Relaxed surfaces of Ni10Cu6AlW (Pmm2)

Miller indices refer to the conventional cell with roughly a = 3.5 Å, b = 7.5 Å, c = 7.5 Å. A slab's termination, or an adsorbate's site, needn't be the most stable one. Unless it was free, the lattice is the bulk crystal's, which may come from another functional.

A (001) slab (1 Al, 6 Cu, 10 Ni and 1 W atoms), relaxed in RPBE with the first 9 atoms held:
18
Lattice="3.5894 0 0 0 7.7018 0 0 0 21.2101" pbc="T T F"
Cu 0 2.513 6.174
Cu 0 5.189 6.174
Ni 0 0 6.274
Cu 1.795 3.851 7.313
Ni 1.795 1.252 7.416
Ni 1.795 6.45 7.416
Al 0 0 8.699
Ni 0 2.565 8.697
Ni 0 5.137 8.697
Ni 1.795 1.298 10.001
W 1.795 3.851 9.989
Ni 1.795 6.404 10.001
Ni 0 0 11.228
Ni 0 2.549 11.25
Ni 0 5.153 11.25
Cu 1.795 1.27 12.497
Cu 1.795 6.432 12.497
Cu 1.795 3.851 12.554

A (001) slab with H added as an adsorbate (2 Al, 12 Cu, 1 H, 20 Ni and 2 W atoms), relaxed in RPBE with the first 18 atoms held:
37
Lattice="7.1788 0 0 0 7.7018 0 0 0 21.2101" pbc="T T F"
Cu 1.795 1.271 6.205
Cu 5.384 1.271 6.205
Cu 1.795 3.851 6.163
Cu 5.384 3.851 6.163
Cu 1.795 6.431 6.205
Cu 5.384 6.431 6.205
Ni 0 0 7.476
Ni 3.589 0 7.476
Ni 0 2.55 7.46
Ni 3.589 2.55 7.46
Ni 0 5.152 7.46
Ni 3.589 5.152 7.46
Ni 1.795 1.296 8.695
Ni 5.384 1.296 8.695
W 1.795 3.851 8.734
W 5.384 3.851 8.734
Ni 1.795 6.406 8.695
Ni 5.384 6.406 8.695
Al 0.012 0 9.991
Al 3.577 0 9.991
Ni 0.01 2.578 10.017
Ni 3.579 2.578 10.017
Ni 0.01 5.123 10.017
Ni 3.579 5.123 10.017
Ni 1.795 1.267 11.331
Ni 5.384 1.257 11.26
Ni 1.795 6.435 11.331
Ni 5.384 6.445 11.26
Cu 1.795 3.851 11.416
Cu 5.384 3.851 11.381
Ni 3.628 0 12.433
Ni 7.14 0 12.433
H 1.795 0 12.547
Cu 3.627 2.525 12.543
Cu 7.141 2.525 12.543
Cu 3.627 5.177 12.543
Cu 7.141 5.177 12.543

A (001) slab with H added as an adsorbate (2 Al, 12 Cu, 1 H, 20 Ni and 2 W atoms), relaxed in RPBE with the first 18 atoms held:
37
Lattice="7.1788 0 0 0 7.7018 0 0 0 21.2101" pbc="T T F"
Cu 1.795 1.271 6.205
Cu 5.384 1.271 6.205
Cu 1.795 3.851 6.163
Cu 5.384 3.851 6.163
Cu 1.795 6.431 6.205
Cu 5.384 6.431 6.205
Ni 0 0 7.476
Ni 3.589 0 7.476
Ni 0 2.55 7.46
Ni 3.589 2.55 7.46
Ni 0 5.152 7.46
Ni 3.589 5.152 7.46
Ni 1.795 1.296 8.695
Ni 5.384 1.296 8.695
W 1.795 3.851 8.734
W 5.384 3.851 8.734
Ni 1.795 6.406 8.695
Ni 5.384 6.406 8.695
Al 0.019 0.009 9.995
Al 3.57 0.011 9.994
Ni 0.006 2.589 10.014
Ni 3.572 2.58 10.021
Ni 0.005 5.13 10.021
Ni 3.585 5.123 10.014
Ni 5.38 1.256 11.243
Ni 1.8 6.444 11.299
Ni 5.383 6.44 11.261
Ni 1.801 1.264 11.38
Cu 1.8 3.865 11.413
Cu 5.391 3.855 11.391
Ni 3.642 7.694 12.426
Ni 7.129 7.689 12.444
Cu 3.647 2.522 12.545
Cu 3.611 5.19 12.542
Cu 7.156 5.189 12.54
Cu 7.14 2.519 12.554
H 1.094 1.099 12.903

A (001) slab with H added as an adsorbate (2 Al, 12 Cu, 1 H, 20 Ni and 2 W atoms), relaxed in RPBE with the first 18 atoms held:
37
Lattice="7.1788 0 0 0 7.7018 0 0 0 21.2101" pbc="T T F"
Cu 0 2.513 6.174
Cu 3.589 2.513 6.174
Cu 0 5.189 6.174
Cu 3.589 5.189 6.174
Ni 0 0 6.274
Ni 3.589 0 6.274
Cu 1.795 3.851 7.313
Cu 5.384 3.851 7.313
Ni 1.795 1.252 7.416
Ni 5.384 1.252 7.416
Ni 1.795 6.45 7.416
Ni 5.384 6.45 7.416
Al 0 0 8.699
Al 3.589 0 8.699
Ni 0 2.565 8.697
Ni 3.589 2.565 8.697
Ni 0 5.137 8.697
Ni 3.589 5.137 8.697
Ni 1.792 1.298 9.993
Ni 5.387 1.298 9.993
W 1.793 3.851 9.992
W 5.386 3.851 9.992
Ni 1.792 6.404 9.993
Ni 5.387 6.404 9.993
Ni 3.589 0 11.217
Ni 0 0 11.336
Ni 3.589 2.529 11.255
Ni 0 2.566 11.25
Ni 0 5.136 11.25
Ni 3.589 5.173 11.255
Cu 1.792 1.269 12.514
Cu 5.387 1.269 12.514
Cu 1.792 6.433 12.514
Cu 5.387 6.433 12.514
Cu 1.812 3.851 12.557
Cu 5.367 3.851 12.557
H 0 0 12.922

A (001) slab with OH added as an adsorbate (2 Al, 12 Cu, 1 H, 20 Ni, 1 O and 2 W atoms), relaxed in RPBE with the first 18 atoms held:
38
Lattice="7.1788 0 0 0 7.7018 0 0 0 21.2101" pbc="T T F"
Cu 1.795 1.271 6.205
Cu 5.384 1.271 6.205
Cu 1.795 3.851 6.163
Cu 5.384 3.851 6.163
Cu 1.795 6.431 6.205
Cu 5.384 6.431 6.205
Ni 0 0 7.476
Ni 3.589 0 7.476
Ni 0 2.55 7.46
Ni 3.589 2.55 7.46
Ni 0 5.152 7.46
Ni 3.589 5.152 7.46
Ni 1.795 1.296 8.695
Ni 5.384 1.296 8.695
W 1.795 3.851 8.734
W 5.384 3.851 8.734
Ni 1.795 6.406 8.695
Ni 5.384 6.406 8.695
Al 7.172 0.005 10.013
Ni 3.593 2.578 10.014
Ni 7.178 2.591 10.049
Ni 3.592 5.13 10.021
Ni 7.174 5.127 10.02
Al 3.594 7.695 9.985
Ni 1.804 1.246 11.235
Ni 5.371 1.243 11.256
Ni 1.767 6.45 11.286
Ni 5.399 6.459 11.316
Cu 1.788 3.851 11.394
Cu 5.384 3.852 11.404
Ni 3.571 -0.001 12.408
Cu 3.574 2.503 12.52
Cu 0.004 5.184 12.535
Cu 3.581 5.195 12.529
Cu 0.02 2.54 12.606
Ni 0.043 7.688 12.574
O 7.038 1.183 14.053
H 6.117 1.177 14.372

A (001) slab with OH added as an adsorbate (2 Al, 12 Cu, 1 H, 20 Ni, 1 O and 2 W atoms), relaxed in RPBE with the first 18 atoms held:
38
Lattice="7.1788 0 0 0 7.7018 0 0 0 21.2101" pbc="T T F"
Cu 0 2.513 6.174
Cu 3.589 2.513 6.174
Cu 0 5.189 6.174
Cu 3.589 5.189 6.174
Ni 0 0 6.274
Ni 3.589 0 6.274
Cu 1.795 3.851 7.313
Cu 5.384 3.851 7.313
Ni 1.795 1.252 7.416
Ni 5.384 1.252 7.416
Ni 1.795 6.45 7.416
Ni 5.384 6.45 7.416
Al 0 0 8.699
Al 3.589 0 8.699
Ni 0 2.565 8.697
Ni 3.589 2.565 8.697
Ni 0 5.137 8.697
Ni 3.589 5.137 8.697
Ni 1.796 1.3 10.005
Ni 5.387 1.291 9.993
W 5.386 3.845 10.023
W 1.792 3.853 9.987
Ni 1.794 6.412 9.985
Ni 5.385 6.401 10.055
Ni -0.001 2.547 11.248
Ni 3.596 2.55 11.243
Ni 0.024 5.141 11.238
Ni 3.568 5.144 11.22
Ni 3.602 7.699 11.22
Ni 7.173 7.698 11.224
Cu 1.799 1.265 12.495
Cu 5.384 1.269 12.477
Cu 1.81 3.842 12.549
Cu 1.806 6.431 12.478
Cu 5.373 3.846 12.648
Cu 5.369 6.433 12.617
O 5.403 5.177 14.143
H 6.274 5.198 14.572

A (001) slab with OH added as an adsorbate (2 Al, 12 Cu, 1 H, 20 Ni, 1 O and 2 W atoms), relaxed in RPBE with the first 18 atoms held:
38
Lattice="7.1788 0 0 0 7.7018 0 0 0 21.2101" pbc="T T F"
Cu 1.795 1.271 6.205
Cu 5.384 1.271 6.205
Cu 1.795 3.851 6.163
Cu 5.384 3.851 6.163
Cu 1.795 6.431 6.205
Cu 5.384 6.431 6.205
Ni 0 0 7.476
Ni 3.589 0 7.476
Ni 0 2.55 7.46
Ni 3.589 2.55 7.46
Ni 0 5.152 7.46
Ni 3.589 5.152 7.46
Ni 1.795 1.296 8.695
Ni 5.384 1.296 8.695
W 1.795 3.851 8.734
W 5.384 3.851 8.734
Ni 1.795 6.406 8.695
Ni 5.384 6.406 8.695
Al 0 0 9.991
Al 3.591 0 9.983
Ni 7.178 2.571 10.016
Ni 7.178 5.131 10.016
Ni 3.589 2.575 10.053
Ni 3.589 5.127 10.053
Ni 1.811 1.249 11.288
Ni 5.373 1.248 11.29
Ni 1.811 6.452 11.288
Ni 5.373 6.454 11.29
Cu 1.802 3.851 11.368
Cu 5.371 3.851 11.379
Ni 0.003 0 12.414
Ni 3.591 0 12.415
Cu 0.004 2.51 12.506
Cu 0.004 5.192 12.506
Cu 3.586 2.513 12.673
Cu 3.586 5.189 12.673
O 3.562 3.851 14.139
H 4.417 3.851 14.599

A (001) slab with OH added as an adsorbate (2 Al, 12 Cu, 1 H, 20 Ni, 1 O and 2 W atoms), relaxed in RPBE with the first 18 atoms held:
38
Lattice="7.1788 0 0 0 7.7018 0 0 0 21.2101" pbc="T T F"
Cu 1.795 1.271 6.205
Cu 5.384 1.271 6.205
Cu 1.795 3.851 6.163
Cu 5.384 3.851 6.163
Cu 1.795 6.431 6.205
Cu 5.384 6.431 6.205
Ni 0 0 7.476
Ni 3.589 0 7.476
Ni 0 2.55 7.46
Ni 3.589 2.55 7.46
Ni 0 5.152 7.46
Ni 3.589 5.152 7.46
Ni 1.795 1.296 8.695
Ni 5.384 1.296 8.695
W 1.795 3.851 8.734
W 5.384 3.851 8.734
Ni 1.795 6.406 8.695
Ni 5.384 6.406 8.695
Al 3.593 0 9.988
Al 7.171 0 9.994
Ni 3.596 2.57 10.02
Ni 7.173 2.582 10.023
Ni 3.596 5.131 10.02
Ni 7.173 5.12 10.023
Ni 1.767 1.249 11.27
Ni 5.4 1.236 11.305
Ni 1.767 6.453 11.27
Ni 5.4 6.466 11.305
Cu 1.793 3.851 11.398
Cu 5.376 3.851 11.406
Ni 3.553 0 12.398
Cu 0.002 2.528 12.549
Cu 3.578 2.5 12.529
Cu 0.002 5.174 12.549
Cu 3.578 5.201 12.529
Ni 0.08 0 12.607
O 6.777 0 14.336
H 5.812 0 14.47
